Relaxed structures: IrMo on amorphous ZrO2

The learned potential PET-MAD made the oxide and the electrode by melting and quenching. DFT then relaxed the atoms toward forces of 0.1 eV/Å.

A periodic stack of oxide and electrode (Ir41Mo40O84Zr42), relaxed in r2SCAN:
207
Lattice="10.5 0 0 0 10.5 0 0 0 26.3628" pbc="T T T"
Zr 2.163 2.904 0.203
Zr 2.292 8.363 0.185
Zr 10.033 0.288 0.517
Zr 7.722 3.303 0.546
Zr 10.032 5.742 0.545
O 3.576 4.365 0.838
O 1.243 6.853 1.033
O 3.925 6.907 1
O 5.91 9.9 0.994
O 3.398 1.486 1.17
O 1.022 4.371 1.312
O 6.588 7.312 1.354
O 0.821 1.807 1.505
O 6.088 1.994 1.472
O 8.511 9.539 1.52
O 8.733 1.676 1.557
O 6.282 4.642 1.627
O 3.224 9.33 1.702
O 0.566 9.771 2.049
O 8.873 4.441 2.088
O 9.296 6.948 2.075
Zr 2.568 5.601 2.152
Zr 4.91 8.272 2.264
Zr 7.177 0.394 2.428
Zr 2.237 0.492 2.475
Zr 7.572 6.102 2.837
Zr 10.389 3.118 2.904
Zr 5.645 3.308 3.136
Zr 9.696 8.667 3.351
O 3.258 7.252 3.519
O 3.985 4.684 3.55
O 5.677 9.782 3.625
O 5.806 7.143 3.732
O 1.378 4.529 3.752
O 1.602 1.947 3.884
O 6.933 1.901 3.908
O 4.27 2.037 3.965
O 8.231 10.025 4.169
O 2.889 10.095 4.22
O 6.65 4.687 4.264
O 0.495 7.28 4.3
O 8.242 7.467 4.298
O 9.664 2.018 4.391
Zr 2.872 3.363 4.831
O 0.441 9.761 4.755
O 9.206 4.835 4.913
Zr 4.488 6.203 5.099
Zr 2.059 8.373 5.061
Zr 6.744 8.547 5.148
Zr 4.488 0.282 5.224
Zr 0.448 5.539 5.549
Zr 8.048 1.343 5.566
Zr 0.835 1.017 5.698
O 4.374 8.546 5.662
O 2.485 6.345 5.768
O 4.376 4.278 6.044
O 6.468 0.002 6.119
O 3.026 1.598 6.071
O 1.206 3.522 6.15
O 6.366 6.582 6.088
Zr 7.706 4.902 6.216
O 9.642 0.971 6.708
O 7.497 2.947 6.701
Mo 3.939 8.867 7.681
Mo 3.155 0.888 7.895
Mo 2.525 6.507 7.875
Mo 6.11 7.339 7.94
Mo 4.081 4.503 8.009
Ir 10.38 6.24 7.951
Ir 1.449 9.424 7.954
Mo 1.604 3.656 8.132
Mo 6.609 9.735 8.059
Ir 9.031 0.398 8.576
Ir 8.808 8.142 8.574
Mo 7.816 2.897 8.931
Ir 7.962 5.443 8.964
Ir 1.06 1.379 9.332
Ir 5.037 0.433 9.599
Mo 3.572 2.687 9.78
Mo 10.399 4.343 9.82
Ir 4.17 7.172 9.817
Mo 1.266 7.47 9.936
Mo 5.668 4.941 10.047
Ir 2.588 5.146 10.294
Ir 6.852 7.573 10.301
Mo 10.123 9.407 10.327
Mo 2.639 9.782 10.263
Mo 9.368 1.957 10.69
Mo 6.171 2.449 10.844
Ir 9.296 6.788 10.838
Ir 7.469 10.35 10.833
Mo 5.032 9.046 11.391
Ir 8.12 4.353 11.455
Ir 1.629 2.96 11.662
Mo 1.058 0.423 12.04
Ir 3.758 1.098 12.085
Mo 4.256 3.896 12.104
Mo 0.683 5.465 12.077
Ir 5.858 6.166 12.335
Mo 3.122 6.65 12.474
Ir 0.304 8.113 12.655
Mo 7.623 8.379 12.674
Ir 7.939 2.044 12.775
Ir 2.782 9.113 12.768
Ir 9.248 10.353 12.945
Mo 6.038 0.443 13.168
Ir 10.084 3.571 13.458
Mo 8.89 6.01 13.523
Mo 6.571 4.032 13.713
Ir 2.183 4.367 13.886
Ir 5.133 8.26 13.857
Ir 1.844 1.786 14.091
Ir 4.495 2.505 14.303
Ir 4.43 5.71 14.532
Ir 1.074 9.814 14.619
Mo 3.869 0.01 14.708
Ir 0.849 6.394 14.814
Mo 9.31 8.543 14.901
Mo 6.9 6.686 14.952
Mo 9.335 1.255 15.082
Mo 2.783 7.789 15.265
Mo 6.939 9.602 15.289
Ir 6.872 1.833 15.371
Ir 8.431 3.905 15.583
Mo 0.571 3.647 15.884
Ir 2.926 2.579 16.423
Ir 5.287 3.861 16.441
Ir 9.221 6.3 16.368
Ir 2.705 5.157 16.471
Ir 0.763 1.125 16.712
Ir 5.116 6.518 16.896
Mo 0.269 8.769 16.912
Ir 2.709 9.938 16.879
Mo 5.032 1.235 16.955
Mo 7.553 7.989 17.244
Ir 5.16 9.101 17.244
Ir 8.755 10.379 17.221
Ir 7.157 5.225 17.566
Mo 0.85 6.376 17.784
Mo 7.618 2.489 17.945
Mo 3.075 7.708 17.942
Ir 9.689 4.338 17.987
Mo 9.993 2.06 18.526
Mo 6.495 0.127 18.58
O 6.674 1.933 19.747
O 0.471 6.888 19.787
O 3.536 7.519 19.847
O 1.951 4.309 20.181
O 5.128 5.216 20.272
O 0.001 2.106 20.44
O 5.626 10.029 20.432
O 3.594 0.925 20.504
O 7.493 7.287 20.47
O 1.643 9.698 20.482
Zr 0.07 5.068 20.605
Zr 2.108 2.225 20.826
Zr 6.988 5.387 20.795
Zr 3.374 5.668 20.826
O 8.764 4.292 20.885
Zr 3.582 9.326 20.943
Zr 8.433 2.215 21.098
Zr 0.358 8.455 21.255
Zr 5.394 1.647 21.391
O 9.082 9.438 21.381
O 3.83 3.192 21.474
Zr 7.01 8.858 21.508
O 6.728 3.303 21.804
O 2.09 7.405 21.989
O 7.302 0.598 22.098
O 5.121 8.235 22.211
O 0.728 4.423 22.522
O 10.08 6.771 22.457
O 1.914 1.921 22.817
O 3.287 5.333 22.818
O 6.888 5.765 22.819
O 3.318 9.939 22.895
O 9.416 1.835 22.98
O 0.438 9.752 23.169
Zr 8.997 10.345 23.335
O 5.175 2.141 23.372
Zr 3.456 3.351 23.521
Zr 1.546 6.183 23.535
O 7.822 8.463 23.489
O 8.669 4.274 23.67
Zr 6.651 3.741 23.863
Zr 8.594 6.416 23.875
Zr 10.392 3.342 24.124
Zr 4.535 8.599 24.108
Zr 1.937 0.259 24.238
O 4.859 4.447 24.695
O 1.878 4.033 24.816
O 2.791 7.429 24.764
O 5.934 9.987 24.81
O 0.004 5.869 24.88
O 3.37 1.897 25.109
O 0.625 1.63 25.295
O 5.718 7.383 25.277
O 6.785 2.264 25.398
O 8.701 10.251 25.382
O 3.497 9.872 25.471
O 7.168 4.935 25.642
O 8.635 7.21 25.793
O 0.94 9.628 25.804
Zr 5.085 0.956 25.996
Zr 7.287 8.702 26.036
O 9.546 3.704 26.063
Zr 5.303 5.611 26.322

A periodic stack of oxide and electrode (Ir41Mo40O84Zr42), relaxed in r2SCAN:
207
Lattice="10.5 0 0 0 10.5 0 0 0 26.3764" pbc="T T T"
Zr 6.283 7.938 0.221
Zr 7.31 1.183 0.338
Zr 3.902 10.113 0.397
O 0.455 5.115 0.545
Zr 3.751 3.018 0.601
O 6.037 10.087 0.651
O 7.36 3.21 0.877
O 4.304 8.099 0.992
O 1.844 2.513 1.081
Zr 9.88 6.651 1.092
O 6.228 6.12 1.21
O 9.885 2.433 1.374
O 7.968 8.155 1.426
O 2.093 10.274 1.498
O 4.647 1.502 1.727
O 1.486 7.357 1.674
O 3.754 4.637 1.939
O 10.284 10.165 2.039
Zr 3.287 6.728 2.132
O 7.749 0.951 2.341
O 8.841 5.276 2.366
Zr 0.958 1.549 2.615
Zr 8.435 3.224 2.699
Zr 8.422 9.511 2.805
Zr 1.19 8.854 3.133
O 9.846 7.702 3.163
O 3.217 8.392 3.432
Zr 5.719 0.978 3.542
O 6.536 2.879 3.507
O 2.529 2.396 3.623
O 6.631 9.617 3.818
O 10.146 2.572 3.882
O 2.598 5.922 3.923
Zr 3.594 4.186 4.035
O 1.367 0.123 4.258
Zr 8.839 6.181 4.253
O 4.142 0.208 4.611
O 8.328 4.226 4.631
O 5.298 5.12 4.746
O 9.192 9.959 4.724
O 4.565 2.684 5.241
O 7.395 7.167 5.157
O 1.304 8.226 5.288
O 6.749 1.127 5.442
O 10.372 5.592 5.408
Zr 3.533 8.895 5.395
O 2.047 3.98 5.54
Zr 2.82 1.602 5.554
Zr 6.623 3.232 5.581
Zr 10.252 3.455 5.711
Zr 7.291 9.723 5.862
Zr 1.788 6.054 6.088
O 3.686 6.931 6.113
O 5.499 8.703 6.15
Zr 0.262 9.911 6.088
Zr 5.718 6.488 6.193
O 0.714 1.592 6.321
O 8.573 2.756 6.584
O 2.546 10.213 6.634
O 8.905 8.703 6.826
O 6.604 4.782 6.874
Mo 8.411 7.511 8.323
Ir 5.601 9.494 8.272
Mo 0.912 1.78 8.404
Mo 3.409 0.09 8.495
Ir 3.502 2.542 8.475
Mo 8.892 2.524 8.519
Ir 1.711 4.44 8.53
Ir 9.548 9.953 8.588
Ir 7.429 5.021 8.707
Ir 1.542 7.17 8.661
Mo 9.824 5.248 9.129
Ir 5.778 2.988 9.164
Ir 5.928 7.169 9.19
Ir 7.226 0.804 9.283
Mo 3.727 5.946 9.388
Mo 1.33 9.824 9.701
Mo 10.048 7.687 10.133
Ir 3.54 8.373 10.086
Mo 0.419 3.112 10.614
Mo 9.594 0.837 10.664
Ir 2.714 1.387 10.682
Mo 8.035 3.344 10.749
Ir 7.865 9.085 10.74
Ir 5.283 10.238 10.751
Ir 3.212 3.946 10.884
Ir 1.172 5.636 10.947
Ir 7.883 6.333 10.93
Ir 5.723 4.884 11.087
Mo 5.047 2.279 11.556
Mo 5.722 7.82 11.821
Ir 1.5 8.122 11.842
Ir 7.367 1.02 11.946
Ir 3.509 6.471 12.044
Ir 1.128 0.102 12.249
Mo 9.604 4.878 12.282
Ir 9.427 7.656 12.622
Mo 1.702 3.372 12.98
Ir 9.607 2.386 13.089
Mo 3.54 9.07 13.11
Mo 6.775 3.368 13.202
Mo 9.283 10.223 13.22
Ir 4.309 4.319 13.287
Ir 3.126 1.35 13.377
Ir 5.441 0.222 13.457
Ir 1.258 5.995 13.555
Ir 7.608 5.991 13.609
Ir 7.165 8.735 13.748
Mo 5.107 6.793 14.117
Ir 0.805 8.864 14.254
Mo 7.636 0.971 14.833
Ir 5.16 2.322 14.919
Mo 0.359 1.039 15.059
Ir 0.421 3.906 15.135
Mo 8.393 3.861 15.07
Mo 9.754 6.69 15.129
Mo 2.936 7.478 15.162
Mo 2.992 4.896 15.44
Ir 5.95 4.793 15.475
Ir 2.878 10.099 15.516
Mo 5.491 9.263 15.717
Mo 2.615 2.31 15.779
Ir 9.116 9.257 15.777
Mo 7.435 7.075 16.095
Mo 1.021 8.465 16.852
Ir 6.926 2.683 17.043
Mo 4.993 6.808 16.995
Ir 4.797 0.977 17.058
Ir 9.505 1.959 17.063
Ir 0.594 5.768 17.089
Mo 7.235 0.125 17.329
Mo 8.667 4.69 17.348
Ir 1.474 0.509 17.528
Mo 4.4 3.763 17.465
Mo 1.226 3.323 17.632
Mo 3.564 9.123 17.826
Mo 2.814 6.41 17.907
Mo 9.204 7.501 17.973
Mo 9.742 10.108 18.105
Ir 6.615 8.419 18.33
Mo 6.508 5.28 18.452
Mo 3.157 1.843 18.651
O 4.965 4.028 19.516
O 1.203 3.468 19.749
O 2.525 5.95 19.796
O 3.722 9.595 19.803
O 9.581 6.825 19.903
O 8.188 2.046 20.096
Zr 0.448 5.37 20.179
O 9.752 10.398 20.232
Zr 7.542 0.035 20.411
Zr 10.15 2.152 20.357
O 6.867 8.617 20.421
O 3.27 2.107 20.63
Zr 6.578 3.226 20.575
O 7.146 5.257 20.614
Zr 3.438 7.694 20.636
O 5.832 1.115 20.752
Zr 3.362 4.25 21.038
O 9.704 3.989 21.244
Zr 7.98 7.057 21.166
Zr 4.006 0.386 21.399
O 4.37 6.1 21.484
O 1.853 8.313 21.718
O 1.59 5.344 21.878
Zr 0.3 9.722 21.965
O 5.224 3.815 22.182
O 9.403 8.318 22.16
O 10.248 1.34 22.286
O 4.379 8.967 22.328
O 7.692 10.347 22.501
O 7.594 2.592 22.567
O 2.206 0.142 22.728
O 6.531 7.443 22.701
O 2.74 3.457 22.893
O 8.848 6.111 22.917
O 4.513 1.283 23.198
Zr 8.896 4.144 23.204
Zr 5.478 5.89 23.269
Zr 6.223 9.331 23.589
Zr 5.932 2.625 23.804
Zr 2.83 8.439 23.815
Zr 1.884 5.22 23.876
O 3.556 6.517 23.946
Zr 8.911 0.936 23.95
Zr 2.528 1.768 24.032
O 6.963 4.568 23.999
O 10.219 9.729 24
O 1.046 7.176 24.083
O 0.122 4.373 24.233
Zr 9.456 7.642 24.256
O 6.802 0.935 24.657
O 8.897 2.763 24.883
O 7.571 8.599 24.855
O 4.722 9.118 24.946
O 0.787 1.401 25.094
O 5.83 6.497 25.173
O 2.399 3.724 25.358
O 2.255 9.464 25.432
O 5.288 3.506 25.582
O 3.637 1.326 25.668
O 8.634 6.124 25.816
O 8.969 0.344 26.027
Zr 0.339 3.296 26.128
Zr 6.918 4.963 26.187
O 10.209 8.239 26.163
Zr 0.457 10.083 26.274

A periodic stack of oxide and electrode (Ir41Mo40O84Zr42), relaxed in r2SCAN:
207
Lattice="10.5 0 0 0 10.5 0 0 0 26.689" pbc="T T T"
Zr 7.808 9.354 0.012
O 4.299 10.091 0.023
O 3.561 3.151 0.149
O 8.646 4.238 0.096
Zr 1.093 5.619 0.084
Zr 3.313 8.361 0.053
Zr 6.216 6.305 0.167
Zr 7.469 2.489 0.27
O 0.133 0.964 0.416
Zr 1.662 2.345 0.679
O 4.375 6.657 0.742
O 8.045 0.653 0.943
O 5.584 1.637 0.936
O 6.267 4.302 1.096
O 1.978 7.136 1.272
O 6.283 8.859 1.31
O 1.401 4.2 1.54
O 10.16 6.194 1.484
O 7.703 6.599 1.509
Zr 4.684 3.414 1.845
O 9.021 9.024 1.818
O 3.145 1.255 1.857
Zr 4.984 10.421 2.132
Zr 8.671 4.853 2.185
Zr 9.625 0.621 2.256
O 8.361 2.72 2.28
O 3.657 8.862 2.257
Zr 0.24 7.775 2.603
O 0.785 1.999 2.72
O 0.749 9.792 2.839
O 3.505 4.746 2.902
Zr 3.631 6.831 2.857
Zr 7.319 8.086 2.984
O 5.71 6.721 3.115
O 5.691 2.574 3.43
Zr 2.15 0.618 3.599
Zr 1.442 3.995 3.637
O 10.027 4.37 3.637
O 6.499 9.927 3.554
O 7.371 4.66 3.91
O 1.682 6.913 3.857
O 9.174 7.46 3.912
O 4.108 0.331 4.156
O 9.062 0.958 4.15
O 2.688 2.503 4.342
Zr 7.767 2.605 4.333
Zr 6.007 5.842 4.994
O 4.04 6.66 4.981
O 6.817 7.851 5.109
Zr 4.547 2.206 5.152
O 6.505 1.428 5.546
O 1.323 0.281 5.575
Zr 6.395 9.898 5.639
O 1.795 4.602 5.662
O 5.17 4.113 5.811
Zr 2.223 6.675 5.916
O 8.517 9.603 6.01
O 8.98 2.462 6.145
Zr 8.758 7.484 6.06
O 0.12 6.686 6.186
Zr 9.908 0.583 6.264
O 7.588 5.832 6.385
O 4.745 9.694 6.613
O 3.72 1.763 6.929
O 2.284 8.353 7.029
Zr 2.875 10.32 7.108
Mo 1.753 4.145 7.583
Mo 4.911 4.211 7.829
Mo 8.678 2.89 8.054
Mo 0.095 6.127 8.119
Mo 7.914 5.202 8.293
Ir 9.066 8.103 8.762
Ir 0.938 2.128 8.903
Ir 0.009 10.317 8.915
Mo 3.652 2.454 8.965
Mo 3.144 5.591 9.011
Mo 1.41 8.136 8.965
Ir 7.916 0.162 9.176
Mo 6.573 2.474 9.303
Ir 5.786 6.115 9.288
Ir 5.233 0.112 9.739
Mo 10.139 4.131 9.774
Ir 2.689 10.42 9.759
Ir 4.203 8.182 10.033
Mo 6.875 8.55 10.095
Ir 9.261 1.755 10.724
Mo 8.464 6.427 10.707
Ir 2.234 3.753 10.784
Ir 0.914 6.129 10.783
Mo 4.942 4.266 10.873
Ir 7.727 3.941 11.124
Mo 9.915 9.022 11.173
Ir 4.076 1.766 11.429
Mo 1.204 1.27 11.453
Mo 2 8.528 11.529
Mo 6.821 0.855 11.554
Ir 3.349 6.116 11.694
Ir 5.901 6.724 11.799
Ir 10.482 3.813 12.318
Mo 5.134 9.296 12.411
Mo 9.983 6.827 12.76
Mo 7.682 8.585 12.847
Ir 9.145 0.218 12.982
Ir 5.799 3.071 13.049
Ir 2.767 0.152 13.315
Mo 8.401 2.669 13.263
Ir 2.384 2.84 13.285
Mo 7.387 5.362 13.386
Ir 1.678 5.463 13.577
Ir 0.67 9.201 13.651
Mo 4.546 5.24 13.864
Ir 3.07 7.83 13.954
Ir 6.738 0.667 14.172
Mo 0.512 1.393 14.261
Ir 5.812 7.432 14.319
Mo 4.293 1.906 14.774
Mo 9.691 4.666 14.759
Ir 8.569 7.168 14.928
Ir 4.612 9.721 15.051
Mo 0.721 7.214 15.309
Ir 6.986 3.11 15.408
Mo 1.443 3.618 15.636
Ir 9.616 9.592 15.689
Ir 2.913 5.693 15.88
Mo 2.212 9.815 15.862
Mo 7.026 9.202 15.978
Mo 7.115 5.682 16.489
Ir 8.227 1.071 16.587
Ir 0.464 1.262 16.732
Mo 4.679 3.846 16.656
Mo 4.826 7.138 16.65
Ir 5.622 1.155 16.895
Ir 9.352 3.516 16.962
Ir 2.991 2.023 17.345
Ir 2.341 7.726 17.425
Ir 8.8 7.733 17.433
Mo 0.33 5.758 17.45
Mo 6.977 3.512 17.934
Ir 4.478 9.427 17.935
Mo 2.537 4.551 18.267
Ir 9.781 10.032 18.322
Ir 1.955 10.203 18.309
Mo 7.206 9.797 18.398
Mo 6.435 7.27 18.464
Mo 0.7 2.981 18.567
Ir 8.577 5.516 18.898
Mo 0.397 7.87 18.882
Zr 5.133 1.438 19.539
O 6.265 3.315 19.832
O 7.077 0.787 19.909
O 5.37 6.606 20.143
O 2.721 5.162 20.163
O 6.975 8.661 20.279
O 0.178 3.075 20.459
Zr 4.661 4.721 20.644
Zr 4.738 8.652 20.577
O 4.019 2.713 20.728
Zr 0.67 5.226 20.701
O 0.652 7.334 20.693
O 10.24 10.455 20.783
O 8.945 5.125 21.023
O 4.737 0.097 21.12
Zr 8.249 10.157 21.208
Zr 7.758 3.432 21.301
Zr 7.515 6.803 21.595
O 2.156 0.341 21.746
O 3.073 8.185 21.739
Zr 1.115 9.147 21.791
O 6.41 4.948 21.868
Zr 0.399 1.682 22.044
O 8.652 1.663 22.032
O 8.998 8.295 22.12
Zr 3.815 1.498 22.411
O 2.11 2.671 22.436
O 5.954 2.32 22.509
O 5.883 7.841 22.524
O 1.401 5.424 22.64
O 4.04 5.213 22.701
O 7.176 10.154 22.925
O 0.203 0.082 23.4
O 8.406 6.143 23.447
Zr 2.929 6.861 23.376
O 10.473 3.259 23.454
O 7.756 3.626 23.471
O 1.074 7.95 23.461
Zr 5.614 4.125 23.753
Zr 7.352 1.473 23.868
O 4.531 0.307 23.991
Zr 1.952 3.937 24.006
Zr 9.628 7.575 24.043
O 3.866 2.957 24.139
Zr 5.748 9.065 24.146
O 4 8.022 24.738
Zr 9.229 4.211 24.756
O 2.436 5.771 25.11
O 6.087 5.325 25.169
O 8.712 2.108 25.306
O 6.118 2.572 25.253
O 10.176 6.056 25.315
O 6.781 0.038 25.381
O 9.395 9.086 25.407
Zr 0.608 10.474 25.392
O 6.811 7.903 25.536
O 2.219 1.26 25.563
Zr 4.366 1.459 25.787
O 0.863 3.717 25.798
O 1.568 8.945 26.056

A periodic stack of oxide and electrode (Ir41Mo40O84Zr42), relaxed in r2SCAN:
207
Lattice="10.5 0 0 0 10.5 0 0 0 26.5827" pbc="T T T"
O 0.982 2.908 0.138
Zr 3.782 7.42 0.108
Zr 8.968 9.059 0.102
O 5.013 9.079 0.177
O 2.665 0.596 0.309
O 8.721 2.375 0.303
Zr 6.819 5.735 0.398
O 10.434 0.042 0.752
Zr 6.522 2.418 0.831
Zr 10.005 4.168 0.815
O 7.444 7.719 1.009
O 2.281 8.366 0.997
O 0.825 5.596 1.062
O 5.078 6.494 1.361
O 5.404 0.766 1.452
O 7.933 10.252 1.534
O 9.883 8.02 1.64
O 2.956 3.8 1.805
O 5.964 4.227 1.773
O 8.324 5.214 1.917
Zr 6.072 9.384 1.93
Zr 2.523 10.212 2.125
Zr 9.412 1.187 2.183
Zr 1.105 7.121 2.297
O 7.632 2.277 2.588
O 10.309 3.16 2.61
Zr 4.185 4.986 2.796
O 0.945 0.902 2.9
Zr 8.458 7.152 2.942
O 3.004 6.668 3.083
O 4.166 9.403 3.096
Zr 1.794 2.846 3.334
O 3.26 1.387 3.431
O 6.66 8.261 3.497
O 1.463 8.95 3.491
Zr 7.294 4.053 3.553
O 10.345 6.407 3.729
O 9.275 0.551 4.214
O 5.371 3.954 4.181
O 7.384 5.899 4.321
O 2.868 4.206 4.384
O 6.218 0.795 4.539
Zr 3.297 7.971 4.739
O 8.753 8.009 4.765
Zr 0.796 10.498 4.861
Zr 4.311 0.59 4.999
O 8.084 3.141 5.237
O 1.095 2.085 5.315
O 4.714 6.449 5.326
Zr 7.841 1.083 5.523
Zr 6.758 7.772 5.47
O 2.645 9.955 5.508
O 4.995 9.035 5.649
Zr 10.319 6.993 5.738
O 1.761 7.2 5.689
Zr 4.365 4.489 5.954
O 10.225 4.869 6.118
O 10.416 9.229 6.143
O 4.068 2.112 6.386
O 7.505 9.629 6.449
Zr 1.036 3.453 6.847
O 6.175 4.29 6.845
O 7.969 6.557 6.785
Zr 8.271 4.417 6.891
O 2.648 4.608 7.066
Ir 4.546 9.349 7.625
Mo 9.237 9.705 7.621
Mo 3.949 1.233 8.195
Ir 7.963 1.786 8.357
Mo 8.343 7.299 8.56
Mo 6.786 9.872 8.591
Mo 5.941 3.688 8.712
Ir 10.329 5.671 8.903
Mo 3.114 4.788 9.007
Ir 1.928 2.123 9.328
Mo 9.912 2.968 9.345
Ir 10.49 8.28 9.29
Ir 2.489 9.84 9.304
Ir 10.326 0.388 9.475
Mo 4.512 7.696 9.578
Ir 7.871 4.948 9.767
Ir 2.078 6.985 9.773
Ir 5.73 1.437 9.885
Ir 5.365 5.41 10.435
Ir 6.907 7.508 10.534
Mo 3.963 3.244 10.836
Ir 1.311 4.262 10.844
Mo 8.459 1.397 11.093
Mo 5.771 9.714 11.115
Ir 8.696 9.271 11.287
Mo 10.082 6.633 11.37
Ir 3.214 0.823 11.486
Mo 0.949 9.615 11.489
Ir 3.372 8.599 11.618
Ir 0.539 1.79 11.716
Ir 9.328 3.999 11.703
Ir 6.638 3.2 11.779
Mo 2.899 6.035 11.965
Mo 7.382 5.755 12.35
Mo 7.145 0.594 13.004
Mo 2.341 3.121 13.034
Ir 4.902 4.833 13.034
Ir 6.748 8.331 13.147
Ir 0.591 5.202 13.299
Ir 1.488 7.802 13.33
Ir 9.834 0.012 13.374
Ir 4.663 10.038 13.475
Mo 4.642 2.134 13.556
Mo 9.341 7.789 13.6
Mo 1.94 0.367 13.843
Ir 4.188 7.374 13.85
Mo 9.583 2.639 13.881
Mo 7.083 3.367 14.298
Ir 8.76 5.301 14.55
Mo 2.808 5.172 14.721
Mo 6.239 6.155 14.943
Mo 8.231 9.697 15.234
Mo 2.363 2.485 15.523
Ir 0.29 9.015 15.505
Ir 2.982 9.063 15.471
Ir 6.686 1.15 15.601
Mo 5.833 8.686 15.575
Ir 0.107 1.057 15.734
Mo 4.849 3.873 15.793
Ir 0.23 3.978 15.767
Mo 0.708 6.487 15.844
Mo 4.288 0.783 15.961
Ir 8.56 7.263 16.207
Ir 8.583 2.571 16.496
Mo 3.82 6.741 16.517
Ir 7.372 4.84 16.888
Ir 2.204 0.397 17.442
Ir 2.245 4.583 17.368
Mo 1.82 7.951 17.663
Mo 4.404 9.16 17.665
Ir 7.128 9.021 17.797
Ir 6.19 2.664 17.851
Ir 0.295 2.516 17.952
Mo 3.654 2.53 17.996
Mo 10.225 10.11 17.988
Mo 4.934 5.133 18.115
Mo 10.142 5.364 18.053
Mo 8.046 0.729 18.319
Mo 7.076 6.62 18.585
Ir 9.471 7.767 18.738
Mo 8.521 3.466 18.967
O 2.102 7.768 19.716
O 4.42 9.194 19.697
O 0.656 10.315 19.746
O 3.292 2.524 20.006
O 7.735 5.183 20.004
O 3.949 5.407 20
Zr 1.967 4.125 20.203
O 0.136 5.084 20.166
Zr 3.522 0.534 20.256
O 5.984 7.217 20.279
O 7.894 0.431 20.379
Zr 6.404 9.312 20.642
Zr 9.992 1.188 20.751
Zr 3.814 7.413 20.77
Zr 0.502 8.482 20.804
O 8.611 2.863 20.903
Zr 5.863 5.131 20.933
O 5.403 0.647 21.111
O 0.898 2.521 21.421
Zr 9.106 5.763 21.419
O 2.435 10.318 21.678
Zr 6.955 1.909 21.755
O 5.614 3.453 21.935
O 10.136 10.023 22.01
O 4.766 8.699 22.126
O 2.287 4.688 22.173
O 2.316 7.566 22.35
O 7.301 8.587 22.396
O 7.324 5.618 22.518
O 4.777 6.121 22.514
O 9.864 7.385 22.493
O 9.907 4.716 22.943
O 7.907 0.631 23.062
Zr 1.037 3.353 23.268
Zr 2.983 9.336 23.331
O 7.436 3.039 23.512
Zr 8.95 9.228 23.475
Zr 3.148 5.849 23.741
Zr 6.144 4.558 23.943
Zr 5.892 8.226 23.934
O 10.205 2.28 24.344
O 4.183 4.224 24.305
O 4.7 10.079 24.255
Zr 10.092 6.098 24.463
O 2.279 2.337 24.575
O 1.317 5.075 24.611
O 3.754 7.711 24.594
O 1.639 10.022 24.555
Zr 8.246 1.774 24.799
O 7.434 8.9 24.985
O 9.412 0.026 25.112
O 6.124 6.434 25.096
O 9.891 7.995 25.076
Zr 0.837 0.978 25.645
O 6.551 1.169 25.723
O 6.717 3.993 25.884
O 9 5.332 25.888
Zr 4.589 0.547 26.041
O 3.208 5.646 26.082
Zr 2.887 3.632 26.151
O 4.511 2.568 26.472
